Relaxed surfaces of Si17Mn8Ca7O48 (P1)

Miller indices refer to the conventional cell with roughly a = 9.9 Å, b = 10.5 Å, c = 10.6 Å, alpha = 60.3°, beta = 105.4°, gamma = 97.9°. A slab's termination, or an adsorbate's site, needn't be the most stable one. Unless it was free, the lattice is the bulk crystal's, which may come from another functional.

A (110) slab (14 Ca, 16 Mn, 96 O and 34 Si atoms), relaxed in r2SCAN+U with the first 64 atoms held:
160
Lattice="10.5524 0 0 2.6957 13.3435 0 0 0 28.0835" pbc="T T F"
O 11.466 11.724 11.71
O 4.73 4.962 11.8
O 3.516 11.621 11.773
O 6.22 11.812 11.775
Ca 1.074 2.676 12.036
O 7.328 4.95 11.976
Ca 6.773 2.614 12.055
O 10.118 4.808 12.082
O 8.813 11.608 12.052
Ca 10.567 9.369 12.15
Ca 5.132 9.435 12.327
O 11.307 7.189 12.54
O 6.083 7.196 12.609
O 2.086 0.491 12.739
O 7.425 0.468 12.713
Si 3.332 4.861 12.677
Si 12.75 11.462 12.792
Si 8.673 4.783 12.931
Si 7.398 11.466 12.899
O 3.02 3.368 13.135
Mn 3.883 1.553 13.248
O 7.174 9.977 13.349
O 12.471 9.973 13.263
Mn 2.611 7.967 13.448
Mn 9.267 1.347 13.475
Mn 7.884 7.979 13.456
O 8.453 3.328 13.55
O 3.335 5.923 13.871
O 12.72 12.643 13.885
O 8.714 6.018 13.963
O 7.355 12.625 14.12
O 0.462 2.172 14.239
O 4.538 11.067 14.179
O 5.704 2.134 14.263
O 4.423 8.578 14.336
O 9.747 8.856 14.251
Mn 6.689 0.158 14.632
Mn 5.238 6.721 14.702
Mn 10.518 6.843 14.74
Mn 4.1 13.03 14.761
O 6.013 4.793 14.875
O 11.213 4.828 14.94
O 9.942 11.506 14.875
Si 4.691 9.892 15.295
Si 5.765 3.31 15.369
Si 10.99 3.308 15.362
Si 9.719 10 15.383
O 8.36 0.944 15.547
O 3.291 0.99 15.462
O 1.808 7.675 15.481
O 7.035 7.668 15.499
Si 6.777 12.852 15.709
Ca 2.547 5.507 16.046
Ca 11.882 12.129 16.047
Ca 7.852 5.575 16.077
O 9.638 3.211 16.335
O 4.349 3.274 16.281
O 3.246 9.911 16.289
O 8.334 9.869 16.28
O 5.794 11.814 16.26
O 1.743 3.036 16.398
Si 6.802 9.035 16.371
O 11.066 9.807 16.407
O 6.964 3.015 16.494
O 2.173 1.738 7.548
O 10.055 5.637 7.629
O 5.991 8.459 7.64
O 6.726 4.572 7.741
O 11.258 8.446 7.661
Mn 1.348 6.484 7.807
O 2.222 4.499 8.138
Mn 6.591 6.601 8.056
Mn 2.856 0.019 8.151
O 11.439 11.17 8.246
O 5.983 11.25 8.258
Mn 10.862 13.078 8.465
Si 2.062 2.96 8.552
Si 5.835 9.67 8.636
O 8.476 2.38 8.745
Si 11.164 9.624 8.679
O 4.731 0.656 8.871
Si 7.434 3.69 8.858
O 9.974 0.36 9.006
Si 9.436 5.893 9.036
O 3.04 7.196 8.974
O 8.463 7.278 9.025
Ca 2.926 11.626 9.418
O 0.682 2.738 9.515
Ca 3.917 5.204 9.493
O 4.377 9.583 9.491
Si 9.824 1.85 9.636
O 8.479 4.711 9.644
O 9.712 9.642 9.565
O 3.407 2.846 9.656
O 6.145 2.955 9.732
Ca 7.729 11.907 9.737
O 7.097 9.515 9.79
Si 4.775 1.925 9.866
Si 3.174 8.454 9.941
O 12.363 9.442 9.882
O 5.922 6.295 10.026
Si 8.473 8.606 9.985
O 10.681 6.284 10.075
O 9.755 12.978 10.123
O 4.719 13.088 10.074
O 9.562 1.836 11.238
O 4.867 1.485 11.42
O 2.112 5.145 11.525
O 3.473 8.14 11.476
O 8.697 8.245 11.506
Si 11.192 5.931 11.574
Si 6.072 5.969 11.581
Si 10.095 12.622 11.638
Si 4.804 12.695 11.604
Si 1.92 8.89 16.543
Si 8.38 2.147 16.63
Si 3.127 2.194 16.608
O 3.273 13.198 16.648
O 8.118 13.206 16.582
O 4.408 6.668 16.723
O 9.708 6.68 16.67
O 6.779 8.841 17.981
O 3.365 1.745 18.093
O 8.654 1.786 18.146
O 2.175 8.508 18.075
Si 9.965 6.311 18.201
O 9.864 12.058 18.178
Si 3.333 12.926 18.241
Si 8.461 12.947 18.217
O 6.095 5.369 18.304
O 11.35 5.379 18.327
Si 4.664 6.275 18.253
Ca 4.311 9.536 18.427
O 12.486 12.022 18.461
Ca 10.567 3.04 18.612
Ca 5.188 3.13 18.645
O 3.492 5.133 18.631
O 8.749 5.206 18.589
Ca 8.954 9.732 18.569
O 4.539 11.878 18.706
O 7.365 11.894 18.808
O 5.933 1.008 18.938
O 0.697 0.932 19.106
O 9.917 7.633 19.119
O 4.683 7.477 19.308
Si 11.102 11.874 19.378
Si 7.322 5.183 19.489
Si 2.037 5.221 19.631
Si 5.916 11.818 19.703
Mn 11.691 8.324 19.779
O 10.905 10.315 19.782
Mn 7.668 1.548 19.928
O 1.836 3.589 19.925
O 7.089 3.64 19.944
Mn 2.439 1.524 19.994
Mn 6.432 8.214 20.052
O 5.864 10.259 20.17
O 7.242 6.443 20.444
O 10.931 13.052 20.419
O 5.852 13.116 20.614

A (010) slab (14 Ca, 16 Mn, 96 O and 34 Si atoms, net moment 0.1 μB), relaxed in r2SCAN+U with the first 87 atoms held:
160
Lattice="9.988 0 0 2.874 10.1535 0 0 0 33.3186" pbc="T T F"
O 2.489 4.297 11.844
O 9.538 3.249 11.93
O 3.821 0.81 12.127
O 5.346 5.94 12.15
O 8.307 6.613 12.074
O 6.777 1.652 12.187
O 4.13 9.152 12.173
Ca 6.038 3.784 12.486
Ca 7.536 8.813 12.461
Mn 11.049 3.804 13.174
O 8.972 0.711 13.533
Si 3.179 1.249 13.505
Si 7.436 1.182 13.544
O 1.643 1.747 13.511
O 10.46 5.839 13.535
Si 8.905 6.249 13.494
Si 4.624 6.376 13.502
O 3.08 6.787 13.468
Mn 12.463 8.775 13.48
O 6.484 0.017 14.24
O 4.143 2.447 14.192
O 8.018 5.035 14.226
O 5.569 7.514 14.275
O 4.765 4.98 14.441
O 8.619 7.674 14.357
O 6.265 10.095 14.525
O 7.352 2.528 14.568
Mn 10.226 1.121 15.138
Si 3.936 3.785 15.169
O 2.295 4.07 15.169
O 11.098 8.375 15.187
Si 9.542 8.784 15.205
Si 5.356 8.878 15.219
Si 8.199 3.759 15.28
O 3.812 9.339 15.262
O 9.828 3.343 15.37
Mn 11.422 6.275 15.557
Ca 5.376 1.264 16.179
Ca 7.019 6.448 16.263
Si 1.208 3.556 16.367
O 9.546 6.35 16.484
O 4.513 3.395 16.58
O 7.518 4.185 16.631
O 5.99 8.492 16.615
O 8.889 9.258 16.571
O 8.842 0.933 16.688
O 1.7 2.021 16.749
O 3.078 6.682 16.747
Ca 12.398 8.877 17.109
O 11.103 4.605 17.481
O 3.91 0.911 17.962
O 5.383 5.923 18.007
Si 2.417 1.433 18.141
Si 8.187 1.35 18.092
O 6.631 1.762 18.057
Mn 6 3.876 18.083
Si 9.423 6.226 18.103
Si 3.843 6.354 18.112
Mn 7.422 8.954 18.086
O 7.943 6.924 18.31
O 1.442 0.193 18.634
O 9.066 2.541 18.834
O 10.488 7.426 18.811
O 3.655 7.817 18.956
O 11.237 10.055 18.968
O 3.057 5.287 19.092
O 2.267 2.611 19.267
Si 8.962 4.163 19.473
Si 10.296 8.864 19.692
Si 4.546 9.019 19.662
Mn 5.339 1.326 19.796
O 4.74 3.37 19.8
O 7.366 4.372 19.78
O 6.078 8.582 19.798
O 8.782 9.404 19.762
Si 3.205 3.847 19.9
Mn 6.667 6.438 19.853
Ca 10.325 1.59 20.7
O 9.853 3.922 20.811
Ca 11.616 6.269 20.757
O 3.891 9.529 21.022
O 10.94 8.48 21.107
O 3.875 1.018 21.328
O 6.836 1.692 21.252
O 5.223 6.041 21.304
O 2.659 4.23 21.35
O 8.18 6.884 21.365
Ca 1.866 4.447 7.339
O 3.284 6.254 7.401
O 10.112 5.71 7.543
O 1.912 2.046 7.711
O 6.601 1.916 8.801
Si 3.88 6.197 8.845
O 3.877 0.571 8.949
Si 9.61 6.358 8.876
Si 2.369 1.198 8.96
O 5.425 5.733 9.006
O 8.106 6.947 8.955
Mn 7.405 8.823 9.004
Mn 5.981 3.868 9.051
Si 7.99 1.49 9.344
O 9.156 2.543 9.54
O 2.945 4.884 9.457
O 10.584 7.566 9.522
O 4.303 10.114 9.686
O 8.367 0.021 9.771
O 3.672 7.468 9.963
O 9.851 5.158 10.065
O 2.248 2.312 10.23
Si 10.378 8.882 10.471
O 8.842 9.383 10.518
Mn 5.131 1.196 10.611
O 4.69 3.257 10.601
Si 3.113 3.66 10.551
Si 8.988 3.896 10.59
O 7.403 4.205 10.569
Mn 6.771 6.323 10.604
O 6.122 8.353 10.587
Si 4.546 8.739 10.643
Ca 11.79 6.41 11.521
Ca 0.459 1.135 11.618
O 11.057 8.57 11.865
Ca 6.067 3.883 21.68
Ca 7.414 8.999 21.747
Mn 12.46 9.008 22.413
O 9.016 0.895 22.557
Si 7.445 1.241 22.622
Si 4.601 6.552 22.645
O 3.032 6.951 22.647
O 1.671 1.854 22.718
Mn 1.117 3.947 22.726
Si 3.231 1.414 22.757
O 10.344 5.998 22.805
Si 8.786 6.448 22.78
O 5.481 7.869 23.058
O 9.419 10.142 23.161
O 4.111 2.66 23.448
O 7.866 5.194 23.424
O 7.243 2.579 23.646
O 4.852 5.284 23.724
O 3.313 0.056 23.76
O 8.642 7.764 23.811
O 9.721 3.404 24.177
Mn 10.242 1.415 24.264
Si 8.2 3.822 24.325
Mn 11.757 6.473 24.275
Si 3.943 4.006 24.423
O 2.435 4.563 24.439
O 11.109 8.499 24.449
Si 5.326 8.893 24.365
Si 9.513 9.053 24.417
O 3.722 9.379 24.414
O 9.021 0.598 25.647
O 5.795 8.037 25.599
Ca 6.124 5.793 25.691
Si 12.337 9.177 25.698
O 9.022 9.813 25.695
Ca 6.347 1.907 25.827
O 4.773 3.749 25.759
O 7.563 4.012 25.766

A (010) slab (14 Ca, 16 Mn, 96 O and 34 Si atoms, net moment 0.8 μB), relaxed in r2SCAN+U with the first 87 atoms held:
160
Lattice="9.988 0 0 2.874 10.1535 0 0 0 33.3186" pbc="T T F"
O 2.489 4.297 11.844
O 9.538 3.249 11.93
O 3.821 0.81 12.127
O 5.346 5.94 12.15
O 8.307 6.613 12.074
O 6.777 1.652 12.187
O 4.13 9.152 12.173
Ca 6.038 3.784 12.486
Ca 7.536 8.813 12.461
Mn 11.049 3.804 13.174
O 8.972 0.711 13.533
Si 3.179 1.249 13.505
Si 7.436 1.182 13.544
O 1.643 1.747 13.511
O 10.46 5.839 13.535
Si 8.905 6.249 13.494
Si 4.624 6.376 13.502
O 3.08 6.787 13.468
Mn 12.463 8.775 13.48
O 6.484 0.017 14.24
O 4.143 2.447 14.192
O 8.018 5.035 14.226
O 5.569 7.514 14.275
O 4.765 4.98 14.441
O 8.619 7.674 14.357
O 6.265 10.095 14.525
O 7.352 2.528 14.568
Mn 10.226 1.121 15.138
Si 3.936 3.785 15.169
O 2.295 4.07 15.169
O 11.098 8.375 15.187
Si 9.542 8.784 15.205
Si 5.356 8.878 15.219
Si 8.199 3.759 15.28
O 3.812 9.339 15.262
O 9.828 3.343 15.37
Mn 11.422 6.275 15.557
Ca 5.376 1.264 16.179
Ca 7.019 6.448 16.263
Si 1.208 3.556 16.367
O 9.546 6.35 16.484
O 4.513 3.395 16.58
O 7.518 4.185 16.631
O 5.99 8.492 16.615
O 8.889 9.258 16.571
O 8.842 0.933 16.688
O 1.7 2.021 16.749
O 3.078 6.682 16.747
Ca 12.398 8.877 17.109
O 11.103 4.605 17.481
O 3.91 0.911 17.962
O 5.383 5.923 18.007
Si 2.417 1.433 18.141
Si 8.187 1.35 18.092
O 6.631 1.762 18.057
Mn 6 3.876 18.083
Si 9.423 6.226 18.103
Si 3.843 6.354 18.112
Mn 7.422 8.954 18.086
O 7.943 6.924 18.31
O 1.442 0.193 18.634
O 9.066 2.541 18.834
O 10.488 7.426 18.811
O 3.655 7.817 18.956
O 11.237 10.055 18.968
O 3.057 5.287 19.092
O 2.267 2.611 19.267
Si 8.962 4.163 19.473
Si 10.296 8.864 19.692
Si 4.546 9.019 19.662
Mn 5.339 1.326 19.796
O 4.74 3.37 19.8
O 7.366 4.372 19.78
O 6.078 8.582 19.798
O 8.782 9.404 19.762
Si 3.205 3.847 19.9
Mn 6.667 6.438 19.853
Ca 10.325 1.59 20.7
O 9.853 3.922 20.811
Ca 11.616 6.269 20.757
O 3.891 9.529 21.022
O 10.94 8.48 21.107
O 3.875 1.018 21.328
O 6.836 1.692 21.252
O 5.223 6.041 21.304
O 2.659 4.23 21.35
O 8.18 6.884 21.365
Ca 1.878 4.44 7.341
O 3.309 6.237 7.402
O 10.14 5.72 7.562
O 1.947 2.038 7.715
O 6.631 1.904 8.842
Si 3.904 6.177 8.846
Si 9.628 6.364 8.893
O 3.906 0.574 8.973
Si 2.397 1.194 8.969
O 5.441 5.696 9.013
O 8.125 6.957 8.958
Mn 7.434 8.834 9.022
Si 8.121 1.432 9.053
Mn 6.011 3.824 9.066
O 9.181 2.552 9.522
O 2.95 4.88 9.467
O 10.602 7.573 9.547
O 4.326 10.104 9.683
O 8.398 0.045 9.824
O 3.696 7.455 9.964
O 9.849 5.16 10.082
O 2.251 2.307 10.237
Si 10.41 8.909 10.484
O 8.86 9.371 10.548
Mn 5.217 1.204 10.608
O 4.694 3.255 10.621
Si 3.119 3.65 10.555
Si 8.986 3.872 10.571
O 7.408 4.215 10.587
Mn 6.786 6.313 10.581
O 6.136 8.346 10.603
Si 4.56 8.734 10.644
Ca 11.796 6.407 11.469
Ca 0.406 1.133 11.555
O 11.072 8.561 11.886
Ca 6.072 3.883 21.634
Ca 7.417 9.001 21.694
Mn 12.459 9.009 22.363
O 9.017 0.893 22.586
Si 7.444 1.245 22.621
Si 4.597 6.546 22.641
O 1.668 1.853 22.73
Mn 11.071 3.944 22.681
O 3.03 6.962 22.656
Si 3.229 1.408 22.755
O 10.334 6.001 22.809
Si 8.777 6.456 22.784
O 5.492 7.849 23.074
O 9.433 10.14 23.171
O 7.854 5.213 23.449
O 4.105 2.64 23.483
O 7.235 2.581 23.647
O 4.831 5.28 23.724
O 3.298 0.051 23.769
O 8.657 7.767 23.832
O 9.706 3.419 24.183
Mn 11.744 6.457 24.249
Mn 10.249 1.45 24.259
Si 8.182 3.827 24.33
Si 3.915 4.012 24.418
O 2.405 4.556 24.425
Si 5.338 8.879 24.365
Si 9.507 9.067 24.433
O 3.717 9.335 24.41
O 11.117 8.505 24.501
O 5.79 8.046 25.621
Si 12.371 9.185 25.616
O 9.108 0.601 25.682
Ca 6.115 5.796 25.67
O 9.026 9.843 25.705
Ca 6.227 1.96 25.785
O 4.725 3.778 25.772
O 7.527 4.001 25.767

A (011) slab (14 Ca, 16 Mn, 96 O and 34 Si atoms), relaxed in r2SCAN+U with the first 81 atoms held:
160
Lattice="9.988 0 0 1.4025 10.5643 0 0 0 32.4578" pbc="T T F"
O 10.926 8.247 11.799
Mn 3.936 2.682 12.185
Si 2.482 7.981 12.179
Si 6.668 7.922 12.254
Ca 8.922 3.597 12.404
O 6.016 9.344 12.518
O 10.028 1.111 12.595
O 5.433 4.127 12.589
O 8.224 7.704 12.6
O 5.745 6.635 12.797
O 2.695 6.486 12.896
O 6.96 1.256 13.013
O 10.195 5.424 13.128
Ca 9.524 9.623 13.116
O 2.472 3.859 13.211
O 3.116 9.002 13.206
Si 1.75 5.25 13.502
Mn 4.548 10.509 13.532
Si 6.031 5.181 13.609
O 4.506 1.623 13.972
O 7.586 5.013 13.986
Si 0.269 1.346 14.257
Si 6.019 1.295 14.406
O 9.603 2.78 14.487
Mn 8.548 6.985 14.608
O 1.801 1.248 14.704
Ca 4.145 7.684 14.807
O 10.192 8.221 14.843
O 9.367 0.138 14.951
O 5.144 5.215 15.026
O 6.673 7.828 15.001
O 1.891 5.374 15.18
O 7.614 10.382 15.219
Ca 3.164 3.083 15.251
O 6.664 2.335 15.44
O 5.069 9.698 15.407
Mn 8.175 3.692 15.574
Si 10.957 9.245 15.804
Si 6.549 9.173 15.911
O 2.509 8.939 16.127
O 9.409 5.556 16.331
Mn 2.39 0.234 16.594
Si 1.062 5.415 16.579
Si 5.325 5.499 16.657
O 3.903 1.768 16.955
O 4.644 6.883 16.955
O 8.23 7.829 17.012
O 6.954 5.371 17.063
Ca 7.34 0.935 17.188
O 10.171 9.567 17.217
O 1.269 3.904 17.257
O 4.478 4.27 17.373
Si 8.322 6.343 17.371
O 8.757 2.966 17.528
O 1.639 6.448 17.616
O 0.947 1.298 17.657
Mn 3.126 7.992 17.942
Si 4.562 2.714 18.036
Si 10.293 2.714 17.958
O 6.098 2.471 18.439
Si 6.088 9.341 18.382
O 4.492 9.711 18.352
Mn 7.352 4.069 18.878
O 8.814 5.914 18.894
Si 10.319 9.556 18.868
O 1.866 9.233 19.233
O 8.371 0.442 19.253
Ca 2.502 5.044 19.269
O 6.979 10.385 19.254
O 3.61 2.742 19.392
O 6.192 7.983 19.474
O 0.517 2.952 19.599
O 9.381 8.394 19.628
Ca 1.788 0.524 19.691
O 5.968 5.322 19.808
O 3.757 6.923 19.767
Si 5.313 6.748 20.141
Si 9.531 6.832 20.094
Mn 6.715 1.391 20.228
O 1.036 6.418 20.459
O 8.052 3.218 20.62
O 0.778 0.777 7.575
Si 2.315 0.172 7.764
Si 8.138 10.48 7.779
O 6.064 1.325 7.922
O 7.177 6.795 8.065
Mn 5.684 5.581 8.169
O 9.766 10.53 8.308
O 1.432 3.992 8.463
Ca 10.32 5.886 8.516
Si 9.535 1.098 8.573
O 8.835 2.556 8.556
O 3.813 9.249 8.587
O 3.222 1.069 8.721
O 1.613 7.81 8.739
O 4.062 6.525 8.803
O 7.363 9.372 8.78
Mn 4.772 2.398 9.02
O 6.42 3.9 8.969
Si 3.157 7.828 9.112
Si 7.534 7.795 9.248
Si 7.878 3.473 9.559
O 9.054 7.515 9.711
Mn 10.326 9.136 9.923
O 0.174 0.607 10.05
Si 1.865 3.986 9.981
O 8.7 4.696 10.21
O 3.46 3.634 10.284
Ca 5.388 10.075 10.327
O 1.579 5.477 10.594
O 6.512 7.705 10.566
O 7.652 2.441 10.847
O 3.39 7.934 10.796
O 5.253 1.372 10.911
O 0.95 2.921 10.937
O 8.889 10.317 11.033
Ca 4.167 5.646 11.069
Si 1.015 1.334 11.276
Si 6.78 1.14 11.355
Mn 9.714 6.472 11.406
O 2.494 0.834 11.607
Si 3.908 2.64 21.027
Si 9.553 2.838 20.995
Mn 2.378 8.151 20.958
Ca 7.534 9.081 21.206
O 5.459 2.528 21.33
O 8.581 6.767 21.433
O 3.901 9.526 21.413
O 9.863 1.336 21.523
O 2.98 1.423 21.542
O 3.371 4.009 21.724
O 5.489 6.907 21.81
Ca 6.543 4.588 21.956
O 10.927 9.295 21.975
O 7.391 0.358 22.058
O 9.897 3.817 22.306
Si 8.984 0.18 22.418
Si 4.501 10.563 22.468
O 2.902 6.929 22.67
Mn 1.376 5.495 22.795
O 6.112 10.341 22.753
Si 4.439 6.767 23.107
Si 8.796 6.9 23.126
Mn 6.058 1.558 23.223
O 7.471 3.029 23.344
Si 3.708 3.923 23.469
O 7.871 8.152 23.465
O 4.751 5.202 23.558
O 8.163 5.44 23.56
O 10.299 7.003 23.623
Si 8.756 3.884 23.729
O 2.271 0.091 23.832
O 4.41 2.57 23.859
Ca 2.022 8.886 23.913
O 9.425 0.381 23.952
O 2.26 4.14 24.066
Mn 6.266 8.945 24.223
Ca 1.097 2.021 24.304
O 4.722 7.793 24.292
O 9.619 3.519 24.963
